Relaxed structures: amorphous SiO2/HfO2 with an oxide layer of 75% Ti and 25% Ra

Each slab has the added oxide between SiO2 below and HfO2 above. Learned potentials melted, quenched and relaxed it. DFT then relaxed only its middle, for up to 12 steps.

A slab (Hf24O110Ra2Si24Ti6), relaxed in r2SCAN:
166
Lattice="10.5 0 0 0 10.5 0 0 0 29" pbc="T T F"
O 1.002 2.716 5.198
O 2.278 7.878 5.22
O 2.104 0.169 5.261
O 9.487 4.816 5.315
O 1.642 5.239 5.327
O 3.65 2.209 5.463
O 10.461 9.365 5.522
Si 0.465 4.179 5.74
Si 2.14 1.703 5.813
Si 1.547 9.244 5.802
O 4.192 6.049 5.905
Si 2.596 6.413 5.925
O 9.032 7.354 5.906
O 7.857 9.764 5.869
O 6.905 5.936 5.963
O 5.622 3.816 6.062
O 6.033 1.217 6.235
Si 8.516 5.862 6.176
Si 9.152 8.893 6.334
Si 4.952 2.414 6.411
Si 5.515 5.344 6.578
Si 6.982 0.121 6.937
O 0.287 3.91 7.33
O 2.01 1.713 7.449
O 1.738 9.137 7.405
O 2.138 6.531 7.48
O 8.753 5.523 7.74
O 6.092 9.52 7.767
O 8.085 0.843 7.92
O 4.447 2.524 7.961
O 9.304 9.105 7.97
O 5.449 5.414 8.214
O 3.814 0.083 8.329
Si 2.284 7.912 8.302
Si 9.769 4.477 8.431
Si 3.244 1.565 8.491
O 3.886 8.082 8.551
Si 4.805 9.402 8.738
O 8.889 3.298 9.065
Si 10.205 8.939 9.357
Si 8.419 0.424 9.498
O 1.261 8.354 9.484
O 10.416 5.24 9.696
O 10.007 0.013 9.819
Si 5.737 5.389 9.79
O 2.724 1.965 9.94
O 7.761 9.544 10.034
O 6.639 6.683 10.131
O 6.532 4.016 10.171
Si 7.913 3.176 10.348
O 9.668 7.695 10.279
O 5.22 9.246 10.316
O 7.744 1.567 10.437
O 4.326 5.497 10.604
Si 0.111 6.42 10.788
O 1.761 6.352 10.905
Ti 6.746 8.333 10.877
Si 2.962 2.358 11.475
Si 2.983 5.491 11.507
O 8.652 3.682 11.695
O 2.567 3.923 11.712
O 4.55 2.121 11.788
O 10.041 6.311 12.299
O 2.046 1.415 12.409
O 7.244 7.936 12.579
O 1.879 9.228 12.861
O 3.237 6.185 12.985
Si 5.212 2.393 13.241
O 6.774 2.743 13.188
Si 8.152 3.628 13.239
Si 1.515 0.24 13.396
Hf 8.641 6.792 13.582
O 10.428 0.382 13.698
O 7.698 5.089 13.767
O 4.239 3.524 13.926
Ti 2.608 7.879 13.898
O 9.354 3.064 14.191
O 1.167 4.761 14.152
O 4.954 1.192 14.298
Ti 2.852 4.697 14.528
O 3.845 8.806 14.629
O 2.246 0.498 14.856
O 8.674 8.344 14.864
Ti 9.591 1.147 15.177
O 1.416 8.311 15.328
O 7.792 1.369 15.416
O 9.841 6.184 15.421
Ti 3.834 2.091 15.603
O 3.173 6.241 15.572
Ra 6.376 9.562 15.552
Hf 10.49 4.126 15.729
O 2.481 3.395 15.832
Hf 10.111 8.046 16.168
Ti 2.726 9.728 16.201
O 0.083 2.065 16.332
O 5.124 3.047 16.411
O 9.54 10.132 16.487
O 8.671 3.931 16.668
O 3.805 0.606 16.767
Hf 7.015 2.634 16.781
Si 3.573 6.696 17.071
O 4.08 8.285 17.116
O 1.508 9.742 17.584
O 6.366 1.007 17.726
O 0.384 4.673 17.693
O 4.831 5.936 17.713
O 2.305 6.652 18.111
O 6.933 8.123 18.238
O 9.959 8.186 18.254
Hf 9.961 0.183 18.367
O 6.979 3.948 18.402
O 8.758 1.918 18.67
Hf 9.104 4.105 18.664
O 3.379 4.046 19.142
Hf 5.084 8.188 19.07
Hf 5.308 4.614 19.257
Ra 3.245 1.233 19.375
Hf 1.586 4.832 19.36
O 8.617 5.91 19.381
Hf 1.507 8.274 19.381
Hf 8.351 7.837 19.519
O 3.31 8.941 19.539
O 8.458 10.004 19.489
Hf 7.035 1.024 19.556
O 0.304 3.352 19.882
O 0.583 10.004 19.968
O 5.722 9.953 19.975
O 5.631 2.661 20.055
O 0.732 6.511 20.091
O 5.495 6.481 20.075
O 1.81 1.185 21.663
O 7.057 1.181 21.651
O 1.814 4.683 21.67
O 7.06 4.688 21.654
O 1.811 8.178 21.663
O 7.059 8.18 21.658
O 4.531 1.173 21.852
O 9.786 1.183 21.853
O 4.536 4.676 21.86
O 9.787 4.68 21.857
O 4.534 8.174 21.858
O 9.785 8.181 21.851
Hf 5.647 2.925 22.135
Hf 0.405 6.431 22.148
Hf 5.653 6.426 22.146
Hf 0.402 9.93 22.143
Hf 5.648 9.926 22.141
Hf 0.404 2.932 22.152
Hf 3.066 1.173 23.248
Hf 8.313 1.18 23.237
Hf 8.314 4.68 23.24
Hf 3.066 8.172 23.249
Hf 8.317 8.18 23.24
Hf 3.069 4.673 23.253
O 1.774 2.925 23.627
O 7.022 2.933 23.603
O 1.774 6.432 23.625
O 7.024 6.431 23.619
O 1.775 9.93 23.615
O 7.022 9.936 23.609
O 4.218 2.92 23.671
O 9.462 2.929 23.673
O 4.218 6.422 23.676
O 9.464 6.432 23.667
O 4.217 9.922 23.673
O 9.463 9.93 23.666

A slab (Hf24O110Ra2Si24Ti6), relaxed in r2SCAN:
166
Lattice="10.5 0 0 0 10.5 0 0 0 29" pbc="T T F"
O 3.56 4.599 5.177
O 1.228 3.155 5.38
O 6.222 5.467 5.431
O 5.62 2.829 5.503
O 1.014 5.761 5.53
O 0.452 0.403 5.774
Si 5.069 4.354 5.824
Si 2.032 4.522 5.829
O 8.871 6.285 5.845
O 6.392 0.08 5.888
O 6.923 8.059 5.952
O 0.21 8.219 6.035
Si 7.275 6.494 6.186
Si 0.953 1.858 6.341
Si 10.4 6.647 6.331
Si 6.131 1.59 6.455
Si 10.399 9.663 6.707
Si 7.186 9.444 6.767
O 8.786 9.761 6.878
O 2.431 1.623 6.95
O 7.603 1.926 7.014
O 10.278 2.245 7.395
O 4.848 4.446 7.43
O 2.263 4.556 7.441
O 5.017 1.381 7.609
O 8.531 4.134 7.77
O 7.056 6.276 7.778
Si 8.781 2.547 7.902
O 0.083 6.417 7.941
Si 3.51 1.493 8.143
O 0.661 9.747 8.153
O 6.623 9.384 8.302
Si 3.548 4.322 8.4
Si 7.683 5.137 8.709
O 3.064 0.186 8.952
O 3.448 2.837 9.047
Si 10.326 5.812 9.396
Si 1.637 10.073 9.41
O 8.69 2.233 9.467
O 6.521 4.3 9.461
O 4.059 5.329 9.601
O 0.329 4.307 9.684
O 8.711 5.857 9.753
Si 6.535 9.624 9.918
O 6.716 0.712 10.128
O 0.808 0.596 10.308
O 1.989 8.82 10.373
Si 5.386 4.896 10.504
O 0.629 6.684 10.454
Si 7.848 1.686 10.725
O 5.142 9.267 10.696
O 7.68 8.879 10.802
Si 0.495 4.083 11.312
Si 0.97 7.981 11.302
O 6.346 5.87 11.373
O 10.112 8.8 11.528
O 8.941 0.826 11.568
O 4.72 3.85 11.556
Si 0.062 1.018 11.661
O 0.373 2.57 11.735
O 7.119 2.745 11.686
O 2.007 4.513 11.659
O 9.757 4.859 12.022
Si 8.606 8.684 12.117
O 4.503 0.937 12.158
Ti 8.001 5.456 12.211
Si 4.84 9.834 12.206
Ti 5.443 2.424 12.648
O 8.417 7.175 12.716
O 1.544 7.581 12.771
O 0.566 0.328 13.032
Ti 3.213 4.542 12.998
O 3.855 6.262 13.029
O 3.689 8.97 12.954
O 6.115 9.771 13.185
Si 3.041 7.582 13.449
O 8.635 9.54 13.534
O 7.652 4.625 13.739
O 4.234 3.195 13.819
O 6.531 1.856 14.198
O 9.906 2.674 14.255
O 1.883 4.597 14.288
Ti 7.275 10.491 14.444
Ti 0.001 0.851 14.694
Hf 8.085 3.184 15.07
O 2.832 7.515 15.071
O 1.458 1.768 15.222
Ra 9.807 7.477 15.206
Ti 0.807 3.548 15.331
O 8.547 1.041 15.495
O 0.325 9.96 15.946
O 6.892 9.639 15.969
Ra 4.019 1.883 16.069
O 9.714 4.276 16.16
O 3.795 5.181 16.297
Si 2.736 6.416 16.283
O 7.042 4.155 16.47
O 1.172 6.176 16.595
O 1.541 3.6 17.025
Hf 7.699 0.058 17.595
O 6.236 1.444 17.698
O 3.208 7.029 17.745
O 9.27 6.444 17.775
O 2.242 0.849 17.915
O 9.481 1.229 17.904
O 5.991 6.587 17.921
Hf 0.502 10.356 17.921
Hf 0.29 4.845 17.997
Hf 7.58 5.237 18.005
O 9.234 9.143 18.085
Hf 4.481 5.21 18.216
O 3.898 3.287 18.596
O 8.988 4.045 18.811
O 6.867 9.399 18.988
O 6.173 4.221 19.081
O 0.965 8.79 19.14
Hf 2.413 2.127 19.407
Hf 5.802 2.257 19.445
Hf 9.571 7.623 19.379
O 0.848 3.483 19.486
Hf 2.605 7.735 19.543
Hf 5.898 7.875 19.53
Hf 9.562 2.317 19.586
O 0.659 6.295 19.75
O 4.157 8.834 19.666
O 7.75 6.652 19.931
O 0.626 0.963 19.978
O 4.181 1.206 20.044
O 7.689 1.441 19.955
O 4.097 6.165 19.974
O 2.432 2.284 21.626
O 5.935 2.288 21.623
O 9.426 2.291 21.627
O 2.448 7.534 21.619
O 5.942 7.537 21.619
O 9.434 7.538 21.625
O 2.441 5.006 21.819
O 5.941 5.009 21.821
O 9.44 5.012 21.829
O 2.437 10.258 21.815
O 5.941 10.262 21.814
O 9.439 10.261 21.817
Hf 0.688 0.874 22.108
Hf 4.189 0.876 22.104
Hf 7.689 0.88 22.106
Hf 0.693 6.122 22.108
Hf 4.192 6.125 22.105
Hf 7.689 6.128 22.111
Hf 2.438 3.538 23.211
Hf 5.937 3.538 23.211
Hf 9.436 3.539 23.215
Hf 2.443 8.787 23.204
Hf 5.942 8.79 23.203
Hf 9.44 8.791 23.209
O 0.682 2.242 23.581
O 4.188 2.245 23.578
O 7.682 2.246 23.584
O 0.692 4.684 23.641
O 4.186 4.688 23.637
O 7.687 4.689 23.641
O 0.697 7.493 23.575
O 4.196 7.495 23.577
O 7.686 7.497 23.583
O 0.69 9.934 23.634
O 4.19 9.938 23.629
O 7.692 9.94 23.631

A slab (Hf24O110Ra2Si24Ti6), relaxed in r2SCAN:
166
Lattice="10.5 0 0 0 10.5 0 0 0 29" pbc="T T F"
O 8.038 7.598 5.34
O 1.297 8.131 5.425
O 9.515 9.741 5.362
O 1.614 5.299 5.543
O 1.598 0.231 5.59
O 8.597 4.931 5.725
O 2.584 2.646 5.839
O 6.602 9.758 5.819
Si 0.568 9.525 5.923
Si 8.099 9.102 5.97
O 4.185 0.449 6.301
O 0.085 3.268 6.337
Si 1.607 3.85 6.347
Si 8.619 6.443 6.304
Si 1.216 6.733 6.266
Si 2.69 1.112 6.422
O 10.165 6.702 6.705
Si 9.147 3.828 6.801
O 7.977 2.748 6.967
Si 5.559 10.349 6.958
O 0.426 9.484 7.549
O 2.138 6.81 7.601
O 8.351 9.051 7.582
O 6.371 1.012 7.706
O 7.773 6.522 7.676
O 2.039 4.202 7.866
O 2.243 1.185 7.992
O 9.152 0.88 8.167
Si 7.746 1.691 8.162
O 5.19 9.317 8.19
O 9.245 4.48 8.309
Si 9.56 9.828 8.337
Si 2.451 5.575 8.614
O 6.657 4.666 8.936
Si 8.066 5.465 8.857
O 4.051 5.562 8.859
Si 2.539 1.291 9.548
O 4.033 0.725 9.734
O 7.449 2.028 9.72
Si 4.894 9.842 9.714
Si 5.401 5.369 9.767
O 9.695 9.121 9.781
O 1.554 5.821 9.901
O 1.414 0.342 10.245
O 2.367 2.758 10.269
O 8.466 6.059 10.304
O 6.034 6.794 10.335
O 6.283 10.229 10.475
O 4.051 8.765 10.568
O 10.24 3.049 10.832
Si 6.836 1.166 10.979
O 5.055 4.453 11.074
Si 7.381 6.8 11.305
Si 9.734 8.552 11.293
Si 1.243 3.12 11.4
Si 1.43 6.184 11.455
O 0.157 7.213 11.604
O 5.645 1.991 11.73
O 8.198 8.18 11.708
Si 1.2 0.178 11.843
O 7.524 3.749 11.847
O 8.079 1.052 12.029
O 2.691 7.054 11.979
Si 3.385 8.531 12.023
Ti 8.949 2.714 12.1
Si 5.923 3.561 12.13
O 1.463 4.622 12.101
O 10.339 9.832 12.146
O 1.329 1.743 12.425
O 2.389 9.761 12.398
O 6.944 6.103 12.664
O 4.439 8.623 13.233
O 9.757 3.151 13.617
O 5.648 3.825 13.7
Ti 6.431 5.736 14.434
O 4.775 6.457 14.491
Si 4.119 7.91 14.689
O 2.501 7.685 14.914
O 7.558 2.136 15.031
O 7.356 7.234 15.037
O 8.149 4.859 15.085
Ra 7.324 9.921 15.112
Ra 2.173 2.684 15.223
Ti 9.012 3.145 15.349
Ti 5.983 2.974 15.623
Ti 8.949 6.597 15.723
O 4.712 1.766 15.778
O 4.837 8.769 15.828
O 10.221 1.879 15.909
O 0.115 5.477 15.868
O 9.773 8.24 15.881
O 5.689 4.746 16.082
O 2.853 5.086 16.134
Ti 1.819 6.48 16.128
O 6.408 2.723 17.471
O 8.895 3.426 17.469
O 8.625 6.493 17.502
O 3.283 7.098 17.475
Hf 4.482 5.331 17.64
O 8.789 10.407 17.58
O 6.098 10.3 17.699
O 0.803 10.362 17.713
O 3.518 10.404 17.691
O 3.799 3.329 17.818
O 0.944 3.358 17.799
O 0.776 6.899 17.787
O 5.842 6.922 17.791
Hf 4.725 8.709 17.935
Hf 10.031 8.763 17.867
Hf 4.755 1.513 18.026
Hf 10.057 1.587 17.966
Hf 10.101 5.005 18.085
Hf 7.397 3.322 19.166
Hf 7.282 6.752 19.195
O 8.507 8.485 19.198
Hf 7.426 10.327 19.212
Hf 2.162 10.387 19.249
Hf 2.306 3.38 19.284
O 3.264 5.256 19.33
Hf 2.153 6.979 19.312
O 8.558 1.636 19.389
O 3.307 1.592 19.541
O 5.998 4.966 19.462
O 8.571 5.034 19.471
O 3.322 8.63 19.5
O 0.778 1.583 19.669
O 6.016 1.571 19.695
O 0.785 5.121 19.716
O 0.739 8.633 19.662
O 6.031 8.622 19.679
O 1.898 3.341 21.344
O 7.15 3.34 21.348
O 1.901 6.841 21.34
O 7.152 6.839 21.346
O 1.9 10.341 21.342
O 7.151 10.34 21.346
O 4.621 3.338 21.538
O 9.871 3.341 21.538
O 4.625 6.839 21.537
O 9.872 6.841 21.537
O 4.623 10.341 21.538
O 9.872 10.34 21.534
Hf 0.486 1.592 21.825
Hf 5.738 1.591 21.83
Hf 0.486 5.092 21.824
Hf 5.737 5.089 21.828
Hf 0.488 8.591 21.823
Hf 5.739 8.59 21.828
Hf 3.15 3.338 22.928
Hf 8.401 3.34 22.932
Hf 3.151 6.839 22.925
Hf 8.402 6.84 22.93
Hf 3.151 10.339 22.928
Hf 8.403 10.339 22.929
O 1.855 1.592 23.3
O 7.107 1.592 23.305
O 1.854 5.095 23.299
O 7.105 5.092 23.304
O 1.856 8.593 23.297
O 7.106 8.593 23.303
O 4.297 1.589 23.355
O 9.549 1.589 23.352
O 4.296 5.088 23.35
O 9.548 5.091 23.353
O 4.298 8.589 23.351
O 9.549 8.591 23.351

A slab (Hf24O110Ra2Si24Ti6), relaxed in r2SCAN:
166
Lattice="10.5 0 0 0 10.5 0 0 0 29" pbc="T T F"
O 6.117 7.909 5.125
O 3.55 8.438 5.064
O 8.722 7.001 5.296
O 0.806 8.001 5.258
O 2.307 5.9 5.505
O 5.354 0.035 5.723
Si 2.321 7.546 5.686
O 6.654 5.325 5.766
Si 4.986 8.916 5.75
Si 7.18 6.887 5.856
O 6.625 2.439 6.128
Si 10.06 7.42 6.162
Si 6.469 0.862 6.648
O 7.717 10.283 6.592
O 0.992 3.598 6.699
Si 6.401 3.985 6.709
Si 1.484 5.181 6.753
O 0.138 6.085 6.923
O 9.618 8.591 7.214
O 4.889 4.062 7.278
O 7.299 7.582 7.342
O 2.421 7.739 7.301
O 4.834 8.659 7.357
Si 8.091 9.01 7.579
O 7.447 4.266 7.908
Si 1.266 2.675 8.034
O 2.571 5.163 7.979
O 0.709 1.144 8.146
O 2.777 10.134 8.144
O 2.889 2.609 8.225
Si 3.432 8.661 8.151
O 6.251 1.048 8.273
Si 3.678 4.028 8.345
O 7.599 9.426 9.063
Si 1.605 0.167 9.161
O 0.748 3.517 9.329
Si 7.569 5.045 9.346
Si 6.765 0.225 9.581
O 8.964 5.855 9.562
O 3.512 7.983 9.59
O 6.211 5.973 9.702
O 4.259 4.224 9.827
O 0.738 9.441 9.77
O 1.294 6.34 9.968
O 2.205 0.965 10.434
O 7.816 1.131 10.378
O 7.432 3.858 10.458
Si 4.945 5.459 10.589
Si 10.264 6.142 10.574
Si 2.523 7.205 10.618
O 5.58 10.47 10.678
Si 0.49 3.301 10.907
O 10.053 2.005 10.981
O 3.733 6.277 11.294
Si 9.011 0.881 11.415
O 10.365 4.717 11.406
O 10.015 7.522 11.374
Si 0.396 9.018 11.359
O 9.401 9.846 11.509
O 1.889 8.172 11.708
Si 6.69 3.611 11.852
O 5.802 2.297 11.961
O 1.689 2.854 11.951
O 5.595 4.869 12.001
Si 5.306 0.739 12.105
Si 2.122 1.133 12.129
O 1.063 10.334 12.377
O 3.73 0.819 12.475
O 8.531 1.373 12.9
O 7.709 3.859 13.055
O 6.118 0.106 13.371
Ti 4.462 5.207 13.712
O 1.172 5.508 13.828
O 1.752 1.422 13.888
Si 8.52 2.719 13.86
O 3.478 3.775 13.975
O 0.912 8.491 14.203
O 9.935 3.233 14.277
Hf 1.408 3.53 14.272
O 3.733 6.751 14.259
Ti 0.714 10.283 14.488
Ti 7.562 0.296 14.64
Ti 1.913 6.95 14.561
O 5.788 4.889 14.818
O 9.335 10.178 14.775
O 7.623 2.075 15.054
Ra 4.057 1.467 15.616
Ra 9.271 7.525 15.721
O 6.796 10.188 16.133
O 1.493 10.326 16.104
O 1.663 3.244 16.157
O 1.442 6.734 16.248
Ti 6.188 4.894 16.63
O 7.118 6.48 16.621
O 5.939 3.073 16.991
O 5.02 5.604 17.796
O 10.465 4.97 17.928
O 2.798 1.487 18.046
O 0.163 8.477 17.975
O 0.254 1.423 18.077
O 8.036 1.485 18.15
O 8.067 8.436 18.115
Hf 1.304 3.26 18.159
O 2.543 4.95 18.224
O 2.671 8.413 18.15
Hf 1.416 10.188 18.19
Hf 6.977 10.199 18.186
O 7.504 4.638 18.287
Hf 1.354 6.662 18.292
Ti 6.716 2.828 18.65
Hf 6.597 6.946 18.561
O 5.541 8.754 18.575
O 5.586 1.014 18.8
Hf 9.212 4.896 19.557
Hf 3.98 5.008 19.618
Hf 9.44 1.44 19.658
Hf 3.898 1.615 19.686
O 5.176 3.341 19.661
Hf 3.899 8.337 19.684
Hf 9.427 8.457 19.657
O 10.424 3.25 19.789
O 10.416 6.656 19.797
O 0.09 10.167 19.86
O 5.153 6.668 20.012
O 2.945 10.224 20.042
O 2.64 3.212 20.084
O 2.623 6.706 20.09
O 7.926 6.692 20.076
O 7.979 10.173 20.066
O 7.939 3.081 20.165
O 3.845 1.449 21.78
O 9.094 1.446 21.778
O 3.846 4.938 21.778
O 9.095 4.943 21.778
O 3.849 8.438 21.774
O 9.101 8.441 21.777
O 1.315 1.441 21.969
O 6.566 1.443 21.972
O 1.317 4.94 21.969
O 6.567 4.941 21.974
O 1.321 8.441 21.976
O 6.572 8.44 21.966
Hf 2.436 3.192 22.261
Hf 7.684 3.192 22.26
Hf 2.436 6.69 22.256
Hf 7.687 6.691 22.26
Hf 2.432 10.193 22.259
Hf 7.684 10.193 22.254
Hf 5.098 1.441 23.365
Hf 10.346 1.442 23.363
Hf 5.098 4.939 23.366
Hf 10.349 4.941 23.363
Hf 5.1 8.439 23.358
Hf 10.348 8.44 23.365
O 3.802 3.199 23.739
O 9.053 3.199 23.736
O 3.805 6.692 23.728
O 9.055 6.693 23.735
O 3.801 10.194 23.73
O 9.049 10.195 23.731
O 0.996 3.189 23.786
O 6.246 3.188 23.79
O 0.997 6.689 23.786
O 6.247 6.693 23.787
O 0.992 10.193 23.788
O 6.242 10.188 23.779

A slab (Hf24O110Ra2Si24Ti6), relaxed in r2SCAN:
166
Lattice="10.5 0 0 0 10.5 0 0 0 29" pbc="T T F"
O 3.506 0.895 5.043
O 6.03 0.002 5.17
O 0.724 1.404 5.193
O 8.492 1.073 5.271
O 3.828 8.836 5.482
Si 4.524 10.298 5.706
Si 2.151 1.126 5.926
O 1.508 7.546 6.043
Si 7.138 0.727 6.116
Si 9.848 1.529 6.05
O 7.426 4.479 6.099
O 4.62 3.964 6.155
O 1.972 4.996 6.252
O 9.909 5.659 6.333
O 9.697 3.078 6.457
Si 2.565 8.672 6.526
O 1.912 10.171 6.648
O 6.497 2.115 6.686
Si 0.924 6.165 6.717
O 2.488 2.455 6.822
Si 6.124 3.7 6.758
Si 3.104 3.962 6.822
Si 8.919 4.444 6.805
O 4.598 0.019 7.344
O 7.571 10.186 7.299
O 9.974 0.565 7.364
O 3.237 8.404 8.001
Si 8.942 10.105 8.182
O 6.092 4.233 8.301
O 3.309 4.565 8.287
O 0.801 6.593 8.287
O 8.658 4.427 8.424
O 9.435 8.549 8.416
Si 4.135 9.627 8.629
Si 0.154 7.809 9.168
O 5.469 9.119 9.3
Si 7.345 4.153 9.354
O 3.234 0.01 9.626
O 1.104 9.041 9.599
O 8.972 0.167 9.704
Si 3.297 4.34 9.921
O 7.764 2.836 10.197
O 1.761 3.883 10.2
O 1.053 1.214 10.301
Si 1.817 10.276 10.379
O 6.816 5.192 10.479
O 4.013 5.72 10.475
O 10.04 7.133 10.509
O 4.135 3.329 10.942
Si 5.79 8.942 10.859
Si 1.141 2.648 11.088
Si 5.501 5.884 11.131
O 5.861 7.404 11.104
O 7.222 9.546 11.088
Si 8.578 10.317 11.233
O 10.145 3.133 11.462
Si 8.579 2.706 11.622
O 4.669 9.589 11.792
O 1.929 9.804 11.912
Si 9.651 7.623 11.982
O 8.579 1.159 12.077
O 9.526 9.278 12.142
O 2.157 2.386 12.335
Si 3.748 2.745 12.467
O 8.286 7.002 12.526
O 4.778 1.538 12.639
O 7.832 3.576 12.728
O 5.524 5.555 12.744
O 0.358 7.315 13.032
Si 5.05 0.006 13.099
O 1.985 5.233 13.21
Hf 7.703 5.368 13.485
Ti 2.482 9.147 13.515
O 3.297 7.474 13.624
O 6.484 10.21 13.639
Ti 3.772 5.716 13.705
O 3.964 3.688 13.792
Si 0.68 5.897 13.86
O 9.695 5.214 13.957
O 3.823 10.181 14.167
Hf 9.647 9.244 14.701
O 1.162 9.333 14.724
O 4.388 5.647 15.425
O 7.416 5.756 15.372
O 0.896 6.16 15.435
O 9.052 0.241 15.482
Ti 4.066 3.745 15.988
Ra 6.402 0.412 16.067
Ti 9.6 5.787 16.139
O 9.182 7.893 16.059
O 5.884 8.135 16.184
O 2.541 2.912 16.357
O 5.524 2.943 16.43
O 9.326 4.106 16.544
Ti 6.001 6.495 16.509
Ra 2.335 7.964 17.03
O 10.272 6.346 17.782
O 4.646 6.714 17.906
O 3.97 4.325 17.993
O 7.304 6.889 18.01
O 0.266 9.259 18.132
O 4.292 9.586 18.145
O 7.37 1.824 18.185
O 7.249 4.271 18.305
Hf 9.134 8.133 18.326
O 7.476 9.484 18.257
O 4.17 1.876 18.445
Hf 2.373 3.012 18.379
Hf 8.996 3.161 18.351
O 0.507 3.821 18.464
Ti 5.772 2.858 18.716
Hf 5.767 8.319 18.666
O 1.954 1.276 19.251
O 9.492 1.396 19.396
O 2.167 6.544 19.369
Hf 0.468 5.499 19.65
Hf 3.976 5.62 19.646
Hf 3.943 0.286 19.707
Hf 7.616 0.417 19.733
Hf 0.517 10.455 19.718
Hf 7.409 5.648 19.77
O 9.183 6.777 19.89
O 5.874 1.546 20.069
O 9.101 4.213 20.125
O 5.712 6.82 20.116
O 2.393 4.151 20.171
O 5.61 4.197 20.15
O 9.17 9.438 20.189
O 2.3 9.507 20.234
O 5.749 9.555 20.251
O 0.485 0.128 21.842
O 3.981 0.126 21.846
O 7.484 0.127 21.848
O 0.487 5.376 21.838
O 3.972 5.377 21.838
O 7.476 5.376 21.834
O 3.983 2.85 22.039
O 0.486 2.85 22.041
O 7.488 2.851 22.036
O 0.48 8.102 22.034
O 3.979 8.101 22.039
O 7.481 8.1 22.03
Hf 2.234 3.967 22.326
Hf 5.733 3.966 22.32
Hf 9.237 3.965 22.323
Hf 2.23 9.218 22.327
Hf 5.731 9.218 22.33
Hf 9.232 9.218 22.326
Hf 0.486 1.379 23.43
Hf 3.985 1.381 23.429
Hf 7.486 1.383 23.429
Hf 0.48 6.632 23.423
Hf 3.977 6.628 23.424
Hf 7.479 6.631 23.419
O 2.232 0.087 23.802
O 5.734 0.088 23.803
O 9.239 0.087 23.8
O 5.737 2.53 23.849
O 2.23 5.338 23.8
O 5.727 5.337 23.789
O 9.23 5.34 23.79
O 2.236 2.53 23.857
O 9.235 2.531 23.856
O 2.226 7.78 23.853
O 5.732 7.778 23.852
O 9.227 7.78 23.85
